Relaxed structures: P63/mmc Ti3AlC2(0001) on F-43m GaN(111)A

4 cells of Ti3AlC2(0001) on 4 of GaN(111)A, with [2-1-10] along [10-1]; the film is strained by +3.7% and +3.7% in the plane and −2.0% along its normal. The learned potential PET-MAD placed the film on the substrate, for up to three pairs of terminations. DFT then relaxed up to 6 Å on each side of the interface, with the rest of the substrate held and the rest of the film rigid, and the same atoms of each slab alone.

The strained slab of P63/mmc Ti3AlC2(0001) alone (8 Al, 16 C and 24 Ti atoms), relaxed in r2SCAN+rVV10:
48
Lattice="6.359 0 0 -3.1795 5.5071 0 0 0 30.24" pbc="T T F"
Ti -0.009 1.826 7.143
Ti 3.171 1.826 7.143
Ti -1.599 4.58 7.143
Ti 1.581 4.58 7.143
C 1.582 0.908 8.087
C 4.761 0.908 8.087
C -0.008 3.662 8.087
C 3.171 3.662 8.087
Ti 1.582 2.744 9.42
Ti 4.762 2.744 9.419
Ti -0.008 5.497 9.419
Ti 3.172 5.497 9.419
C -0.008 1.826 10.679
C 3.172 1.826 10.679
C -1.598 4.579 10.679
C 1.582 4.579 10.679
Ti 1.582 0.908 11.714
Ti 4.762 0.908 11.714
Ti -0.008 3.661 11.714
Ti 3.172 3.661 11.714
Al 1.582 2.743 13.969
Al 4.761 2.743 13.969
Al -0.008 5.496 13.969
Al 3.172 5.496 13.969
Ti 1.582 0.907 16.225
Ti 4.762 0.907 16.225
Ti -0.008 3.66 16.225
Ti 3.172 3.66 16.225
C -0.007 1.826 17.26
C 3.172 1.826 17.26
C -1.597 4.579 17.26
C 1.582 4.579 17.26
Ti 1.581 2.743 18.525
Ti 4.76 2.743 18.525
Ti -0.009 5.496 18.525
Ti 3.17 5.496 18.525
C 1.582 0.907 19.792
C 4.761 0.907 19.792
C -0.008 3.661 19.792
C 3.171 3.661 19.792
Ti -0.009 1.825 20.834
Ti 3.171 1.825 20.834
Ti -1.599 4.579 20.834
Ti 1.581 4.579 20.834
Al 1.588 2.743 23.037
Al 4.768 2.743 23.037
Al -0.002 5.496 23.037
Al 3.178 5.496 23.037

The interface (8 Al, 16 C, 36 Ga, 36 N and 24 Ti atoms), relaxed in r2SCAN+rVV10:
120
Lattice="6.359 0 0 -3.1795 5.5071 0 0 0 56" pbc="T T F"
Ga -1.561 2.764 7.587
N -1.587 2.752 9.516
N 0.002 0 9.638
N 3.179 0 9.638
N 1.591 2.751 9.639
Ga 1.591 0.917 10.044
Ga 4.771 0.885 10.104
Ga 0.03 3.687 10.106
Ga 3.155 3.686 10.103
N 1.592 0.918 12.11
N 4.771 0.925 12.11
N -0.004 3.667 12.112
N 3.188 3.667 12.11
Ga 0.008 1.832 12.71
Ga 3.177 1.832 12.71
Ga -1.588 4.595 12.71
Ga 1.592 4.589 12.71
N 0 1.836 14.678
N 3.179 1.836 14.678
N -1.59 4.589 14.678
N 1.59 4.589 14.678
Ga 0 0 15.327
Ga 3.179 0 15.327
Ga -1.59 2.754 15.327
Ga 1.59 2.754 15.327
N 0 0 17.274
N 3.179 0 17.274
N -1.59 2.754 17.274
N 1.59 2.754 17.274
Ga 1.59 0.918 17.923
Ga 4.769 0.918 17.923
Ga 0 3.671 17.923
Ga 3.179 3.671 17.923
N 1.59 0.918 19.87
N 4.769 0.918 19.87
N 0 3.671 19.87
N 3.179 3.671 19.87
Ga 0 1.836 20.52
Ga 3.179 1.836 20.52
Ga -1.59 4.589 20.52
Ga 1.59 4.589 20.52
N 0 1.836 22.467
N 3.179 1.836 22.467
N -1.59 4.589 22.467
N 1.59 4.589 22.467
Ga 0 0 23.116
Ga 3.179 0 23.116
Ga -1.59 2.754 23.116
Ga 1.59 2.754 23.116
N 0 0 25.063
N 3.179 0 25.063
N -1.59 2.754 25.063
N 1.59 2.754 25.063
Ga 1.59 0.918 25.712
Ga 4.769 0.918 25.712
Ga 0 3.671 25.712
Ga 3.179 3.671 25.712
N 1.576 0.91 27.658
N 4.782 0.91 27.658
N -0.001 3.671 27.692
N 3.179 3.686 27.658
Ga 3.179 1.835 28.175
Ga -0.001 1.813 28.345
Ga -1.609 4.6 28.345
Ga 1.608 4.6 28.345
N 3.178 1.834 30.118
N -0.001 1.793 30.305
N -1.626 4.608 30.305
N 1.624 4.609 30.306
Ga 3.178 0.005 30.648
Ga 1.594 2.749 30.648
Ga 4.762 2.749 30.648
Ti 0 1.822 32.473
Ti -1.602 4.593 32.474
Ti 1.599 4.592 32.474
Ti 3.18 1.833 32.561
C 1.581 0.912 33.534
C 4.777 0.911 33.536
C -0.001 3.669 33.495
C 3.178 3.678 33.534
Ti -1.58 2.757 34.827
Ti 1.577 2.758 34.827
Ti 0 5.493 34.827
Ti 3.178 5.505 34.803
C -0.003 1.836 36.076
C 3.177 1.834 36.079
C -1.592 4.587 36.079
C 1.586 4.587 36.076
Ti 1.587 0.916 37.122
Ti 4.767 0.916 37.122
Ti -0.002 3.67 37.122
Ti 3.177 3.67 37.122
Al 1.587 2.752 39.377
Al 4.766 2.752 39.377
Al -0.003 5.505 39.377
Al 3.177 5.505 39.377
Ti 1.587 0.916 41.633
Ti 4.767 0.916 41.633
Ti -0.002 3.669 41.633
Ti 3.177 3.669 41.633
C -0.002 1.834 42.668
C 3.177 1.834 42.668
C -1.592 4.588 42.668
C 1.588 4.588 42.668
Ti 1.586 2.751 43.934
Ti 4.766 2.751 43.934
Ti -0.004 5.505 43.934
Ti 3.176 5.505 43.934
C 1.587 0.916 45.201
C 4.766 0.916 45.201
C -0.003 3.669 45.201
C 3.177 3.669 45.201
Ti -0.003 1.834 46.242
Ti 3.176 1.834 46.242
Ti -1.593 4.588 46.242
Ti 1.586 4.588 46.242
Al -1.586 2.752 48.445
Al 1.593 2.752 48.445
Al -3.176 5.505 48.445
Al 0.004 5.505 48.445

The interface (8 Al, 16 C, 36 Ga, 36 N and 24 Ti atoms), relaxed in r2SCAN+rVV10:
120
Lattice="6.359 0 0 -3.1795 5.5071 0 0 0 53.76" pbc="T T F"
N 1.621 2.769 7.097
N 4.746 2.767 7.099
N 3.185 5.475 7.099
Ga 3.185 3.671 7.642
Ga 1.376 1.044 7.711
Ga 4.993 1.042 7.713
Ga 0.004 3.416 7.712
N 1.61 0.908 9.644
N 4.754 0.907 9.643
N 0.002 3.691 9.643
N 3.182 3.671 9.663
Ga 0.002 1.836 10.312
Ga 3.182 1.857 10.282
Ga -1.606 4.579 10.281
Ga 1.61 4.579 10.282
N 0 1.836 12.234
N 3.179 1.836 12.234
N -1.59 4.589 12.234
N 1.59 4.589 12.234
Ga 0 0 12.883
Ga 3.179 0 12.883
Ga -1.59 2.754 12.883
Ga 1.59 2.754 12.883
N 0 0 14.83
N 3.179 0 14.83
N -1.59 2.754 14.83
N 1.59 2.754 14.83
Ga 1.59 0.918 15.479
Ga 4.769 0.918 15.479
Ga 0 3.671 15.479
Ga 3.179 3.671 15.479
N 1.59 0.918 17.426
N 4.769 0.918 17.426
N 0 3.671 17.426
N 3.179 3.671 17.426
Ga 0 1.836 18.075
Ga 3.179 1.836 18.075
Ga -1.59 4.589 18.075
Ga 1.59 4.589 18.075
N 0 1.836 20.022
N 3.179 1.836 20.022
N -1.59 4.589 20.022
N 1.59 4.589 20.022
Ga 0 0 20.671
Ga 3.179 0 20.671
Ga -1.59 2.754 20.671
Ga 1.59 2.754 20.671
N 0 0 22.618
N 3.179 0 22.618
N -1.59 2.754 22.618
N 1.59 2.754 22.618
Ga 1.59 0.918 23.267
Ga 4.769 0.918 23.267
Ga 0 3.671 23.267
Ga 3.179 3.671 23.267
N 1.612 0.894 25.217
N 4.78 0.909 25.214
N 0.039 3.647 25.214
N 3.211 3.663 25.217
Ga 0.018 1.807 25.852
Ga 3.194 1.826 25.855
Ga -1.543 4.562 25.864
Ga 1.623 4.584 25.853
N 0.027 1.774 27.799
N 3.181 1.832 27.811
N -1.488 4.532 27.809
N 1.656 4.586 27.799
Ga 1.58 2.752 28.395
Ga 3.263 0.006 28.522
Ga 4.8 2.681 28.517
Ga -3.076 5.443 28.533
N 1.356 2.867 30.378
Al 1.137 1.009 30.942
Al -0.272 3.795 30.884
Al 2.853 3.98 30.945
Al 4.444 1.062 30.953
Ti 2.826 0.155 33.136
Ti 1.251 2.917 33.13
Ti 4.431 2.931 33.135
Ti 6.002 0.175 33.169
C -0.336 2.015 34.195
C 2.836 2.002 34.175
C 1.238 4.742 34.194
C -1.933 4.754 34.187
Ti 1.248 1.085 35.454
Ti 4.422 1.085 35.45
Ti -0.34 3.835 35.452
Ti 2.836 3.835 35.453
C 2.836 0.165 36.735
C 6.016 0.165 36.735
C 1.246 2.919 36.735
C 4.426 2.919 36.735
Ti -0.343 2.001 37.772
Ti 2.836 2.001 37.772
Ti -1.933 4.755 37.772
Ti 1.247 4.755 37.772
Al 1.247 1.083 40.027
Al 4.427 1.083 40.027
Al -0.343 3.836 40.027
Al 2.837 3.836 40.027
Ti -0.342 2.001 42.283
Ti 2.837 2.001 42.283
Ti -1.932 4.754 42.283
Ti 1.247 4.754 42.283
C 2.837 0.165 43.316
C 6.017 0.165 43.316
C 1.247 2.918 43.316
C 4.427 2.918 43.316
Ti 1.246 1.083 44.558
Ti 4.425 1.083 44.558
Ti -0.344 3.836 44.558
Ti 2.835 3.836 44.558
C -0.342 2.001 45.897
C 2.837 2.001 45.897
C -1.932 4.755 45.897
C 1.248 4.755 45.897
Ti 2.836 0.166 46.794
Ti 6.015 0.166 46.794
Ti 1.246 2.919 46.794
Ti 4.426 2.919 46.794

The strained slab of P63/mmc Ti3AlC2(0001) alone (8 Al, 16 C and 24 Ti atoms), relaxed in r2SCAN+rVV10:
48
Lattice="6.359 0 0 -3.1795 5.5071 0 0 0 30.24" pbc="T T F"
Al 1.548 0.925 7.192
Al 4.728 0.925 7.192
Al -0.042 3.678 7.192
Al 3.138 3.678 7.192
Ti 3.136 0.007 9.38
Ti 6.315 0.007 9.38
Ti 1.546 2.761 9.38
Ti 4.725 2.761 9.38
C -0.041 1.841 10.433
C 3.138 1.841 10.433
C -1.631 4.595 10.433
C 1.549 4.595 10.433
Ti 1.548 0.924 11.698
Ti 4.727 0.924 11.698
Ti -0.042 3.678 11.698
Ti 3.137 3.678 11.698
C 3.136 0.007 12.979
C 6.315 0.007 12.979
C 1.546 2.76 12.979
C 4.725 2.76 12.979
Ti -0.043 1.843 14.015
Ti 3.136 1.843 14.015
Ti -1.633 4.596 14.015
Ti 1.546 4.596 14.015
Al 1.547 0.925 16.271
Al 4.726 0.925 16.271
Al -0.043 3.678 16.271
Al 3.137 3.678 16.271
Ti -0.043 1.842 18.527
Ti 3.137 1.842 18.527
Ti -1.633 4.596 18.527
Ti 1.547 4.596 18.527
C 3.137 0.006 19.56
C 6.316 0.006 19.56
C 1.547 2.76 19.56
C 4.726 2.76 19.56
Ti 1.545 0.925 20.802
Ti 4.725 0.925 20.802
Ti -0.045 3.678 20.802
Ti 3.135 3.678 20.802
C -0.043 1.843 22.14
C 3.137 1.843 22.14
C -1.633 4.596 22.14
C 1.547 4.596 22.14
Ti 3.135 0.007 23.038
Ti 6.315 0.007 23.038
Ti 1.546 2.761 23.038
Ti 4.725 2.761 23.038
